Relaxed surfaces of Cu2ZnGeS4 (I-4)

Miller indices refer to the conventional cell with roughly a = 5.3 Å, c = 10.5 Å. A slab's termination, or an adsorbate's site, needn't be the most stable one. Unless it was free, the lattice is the bulk crystal's, which may come from another functional.

A (101) slab (6 Cu, 3 Ge, 12 S and 3 Zn atoms), relaxed in r2SCAN with the first 8 atoms held:
24
Lattice="5.3067 0 0 -2.6533 5.8943 0 0 0 27.7526" pbc="T T F"
S -1.367 4.102 11.809
Zn 0 2.311 12.39
S 3.981 0.501 13.009
Ge 2.653 4.661 13.575
S 1.367 2.909 14.176
Cu 2.653 1.117 14.759
S -1.328 5.237 15.306
Cu 0 3.467 15.944
S 1.198 0.581 7.085
S 3.964 2.848 8.174
Zn -0.331 4.867 8.152
Ge 0.006 1.198 8.78
S 1.422 5.308 9.523
Cu 2.713 3.465 9.947
S 1.311 1.756 10.583
Cu -0.027 5.878 11.188
S 3.943 1.713 16.552
Zn 2.666 5.82 17.098
S 1.346 3.988 17.738
Ge 2.701 2.27 18.345
S 1.446 0.449 18.936
Cu -0.291 4.269 19.17
Cu -0.064 1.616 19.878
S 3.634 2.93 20.29

A (100) slab (8 Cu, 4 Ge, 16 S and 4 Zn atoms), relaxed in r2SCAN:
32
Lattice="5.3067 0 0 0 10.5266 0 0 0 24.7514" pbc="T T F"
S 3.743 6.509 6.948
S 1.488 9.295 6.927
Ge 2.611 7.952 8.146
Zn 5.067 5.877 8.553
Cu 0.257 10.005 8.558
Cu 2.622 2.684 9.296
S 1.116 1.247 9.673
S 4.206 4.003 9.737
S 1.471 6.645 9.722
S 3.914 9.111 9.672
Cu 2.707 5.207 10.999
Cu 0.006 7.865 10.983
Zn 2.638 10.498 10.974
Ge 0.029 2.615 11.136
S 3.973 1.312 12.376
S 1.379 3.935 12.362
S 3.987 6.575 12.376
S 1.274 9.198 12.389
Ge 2.624 7.878 13.615
Cu 2.647 2.602 13.769
Zn 0.015 5.235 13.777
Cu 5.253 10.47 13.753
S 1.182 1.382 15.029
S 3.754 9.266 15.014
S 4.046 3.847 15.08
S 1.537 6.51 15.079
Cu 0.032 7.947 15.456
Zn 2.893 0.614 16.198
Cu 2.397 4.742 16.194
Ge 0.043 2.689 16.605
S 4.217 1.246 17.804
S 1.165 4.031 17.825

A (101) slab (12 Cu, 6 Ge, 24 S and 6 Zn atoms), relaxed in r2SCAN with the first 18 atoms held:
48
Lattice="6.4639 0 0 -2.1074 9.6779 0 0 0 28.3557" pbc="T T F"
Cu 1.054 2.435 11.809
Cu 3.232 7.274 11.809
S 0.017 4.402 12.412
S 2.195 9.241 12.412
Zn 4.286 3.89 12.993
Zn 0 8.729 12.993
S 1.001 1.003 13.612
S 3.179 5.842 13.612
Ge 5.339 0.506 14.178
Ge 1.054 5.345 14.178
S 4.27 2.398 14.779
S -0.016 7.237 14.779
Cu 2.107 1.961 15.363
Cu 4.286 6.8 15.363
S 1.035 3.9 15.909
S 3.213 8.739 15.909
Cu 5.339 3.416 16.547
Cu 1.054 8.255 16.547
S 2.175 3.669 7.593
S 4.46 8.396 7.559
Cu 2.897 1.706 7.908
Zn 2.626 7.812 8.629
S 5.341 4.913 8.71
Zn 0.268 3.147 8.771
S 1.099 9.526 8.856
Ge 3.316 4.376 9.44
Ge -1.071 9.117 9.4
S -0.011 1.353 10.082
S 2.142 6.2 10.086
Cu 4.251 0.961 10.595
Cu -0.068 5.75 10.565
S 3.222 2.908 11.133
S -1.075 7.722 11.148
S 4.277 5.362 17.113
S 2.133 0.551 17.155
Zn 6.426 0.015 17.783
Zn 2.134 4.824 17.829
S 5.297 1.961 18.305
S 0.952 6.777 18.279
Ge 3.162 1.541 18.968
Ge -1.153 6.173 18.984
S 4.167 8.104 19.495
Cu -0.057 3.337 19.636
S 2.141 3.397 19.616
Cu 1.896 8.162 19.7
Cu -0.609 9.027 20.413
S 5.374 4.966 20.724
S 3.356 0.29 20.815

A (112) slab (8 Cu, 4 Ge, 16 S and 4 Zn atoms), relaxed in r2SCAN with the first 16 atoms held:
32
Lattice="6.4639 0 0 0 7.5047 0 0 0 24.1067" pbc="T T F"
S 3.213 5.601 10.125
S 0.017 0.029 10.152
S 3.179 1.904 10.173
S 6.448 3.723 10.198
Zn 4.286 0 10.926
Ge 1.054 1.876 10.926
Cu 4.286 3.752 10.926
Cu 1.054 5.629 10.926
S 1.035 1.848 13.181
S 4.302 3.782 13.207
S 1.001 5.657 13.229
S 4.27 7.475 13.253
Cu 2.107 0 13.981
Cu 5.339 1.876 13.981
Zn 2.107 3.752 13.981
Ge 5.339 5.629 13.981
S 5.364 1.807 7.11
S 2.204 3.77 7.074
S 5.327 5.649 7.111
S 2.163 7.449 7.09
Cu 6.462 0.02 7.791
Cu 3.261 1.831 7.778
Zn 6.428 3.701 7.781
Ge 3.207 5.623 7.829
S 2.154 0.167 16.308
S 5.157 1.965 16.311
S 2.13 3.754 16.324
S 5.335 5.657 16.255
Zn 6.413 0.154 16.458
Cu 6.421 3.727 16.481
Cu 3.113 5.714 16.467
Ge 3.115 1.97 17.548

A (123) slab (12 Cu, 6 Ge, 24 S and 6 Zn atoms), relaxed in r2SCAN with the first 18 atoms held:
48
Lattice="6.4639 0 0 -2.1783 11.6644 0 0 0 25.647" pbc="T T F"
S -0.055 1.82 10.714
Zn -0.071 9.644 11.002
S 3.18 0.027 11.275
Ge 3.161 7.833 11.493
S 4.198 9.818 11.756
Cu -0.071 6.022 11.984
S 1.035 8.003 12.227
Cu 3.161 4.212 12.476
S 4.231 6.241 12.68
Zn -0.071 2.401 12.967
S 1.001 4.448 13.241
Ge 3.161 0.59 13.459
S 4.198 2.575 13.722
Cu 4.215 10.444 13.95
S 1.035 0.76 14.193
Cu 0.983 8.633 14.442
S 2.052 10.663 14.645
Zn 4.215 6.823 14.933
Ge -1.042 10.59 7.09
S 5.265 2.967 7.337
Zn 4.219 0.973 7.614
S 1.995 0.989 7.694
S 3.297 10.855 8.205
Cu 2.081 9.095 8.574
S -0.098 9.09 8.743
Cu -1.113 7.181 9.07
S 3.136 7.243 9.287
Ge 5.345 3.356 9.443
Zn 2.136 5.222 9.58
S -0.099 5.363 9.766
Cu 2.056 1.47 9.891
S 3.238 3.444 10.321
Cu 3.17 11.429 10.426
S -1.18 8.872 15.21
Ge 1.041 4.922 15.45
S 2.028 6.966 15.665
Cu 4.118 3.054 16
S 5.319 5.091 16.087
Cu 0.891 1.456 16.456
S 2.018 3.437 16.723
Zn 2.023 11.329 16.978
S 5.276 1.634 17.187
Ge -1.25 9.553 17.427
Cu 1.675 8.035 17.565
Cu -0.705 6.459 17.654
S -0.217 11.506 17.661
S 3.108 9.636 18.151
S -0.181 8.149 18.814

A (110) slab (12 Cu, 6 Ge, 24 S and 6 Zn atoms), relaxed in r2SCAN:
48
Lattice="7.5047 0 0 0 10.5266 0 0 0 25.4558" pbc="T T F"
S 1.761 6.597 6.964
S 5.586 6.672 7.169
Zn 3.607 5.637 7.644
Cu 7.46 5.578 7.624
Ge 1.881 2.262 8.646
Cu 1.841 7.862 8.811
S 3.768 9.196 8.899
S 7.476 9.231 8.92
S 0.07 3.826 8.953
S 3.694 3.814 8.982
Ge 5.65 7.983 8.984
Cu 5.635 2.9 9.444
S 1.855 1.328 10.825
Cu 3.763 5.202 10.8
Zn 7.492 5.234 10.812
S 1.913 6.586 10.839
S 5.596 6.594 10.822
Cu 0.066 10.449 10.804
Zn 3.686 10.451 10.811
S 5.677 1.236 10.937
Cu 1.865 2.588 12.722
S 3.777 3.888 12.676
S 7.472 3.89 12.747
Ge 1.882 7.843 12.699
Cu 5.64 7.851 12.734
S 0.032 9.154 12.709
Ge 5.623 2.58 12.756
S 3.727 9.152 12.779
S 1.828 6.499 14.519
S 1.909 1.33 14.633
S 5.592 1.322 14.616
Zn 3.818 5.188 14.644
S 5.65 6.591 14.63
Zn 0.012 10.498 14.644
Cu 7.439 5.186 14.652
Cu 3.742 10.466 14.656
Cu 1.87 8.164 16.012
Ge 1.855 2.72 16.472
S 0.029 3.967 16.535
S 3.811 9.078 16.474
S 7.435 9.09 16.502
Cu 5.664 2.599 16.644
S 3.737 3.932 16.557
Ge 5.624 7.525 16.809
Cu 0.045 0.315 17.832
Zn 3.898 0.374 17.811
S 1.919 1.409 18.286
S 5.744 1.333 18.492
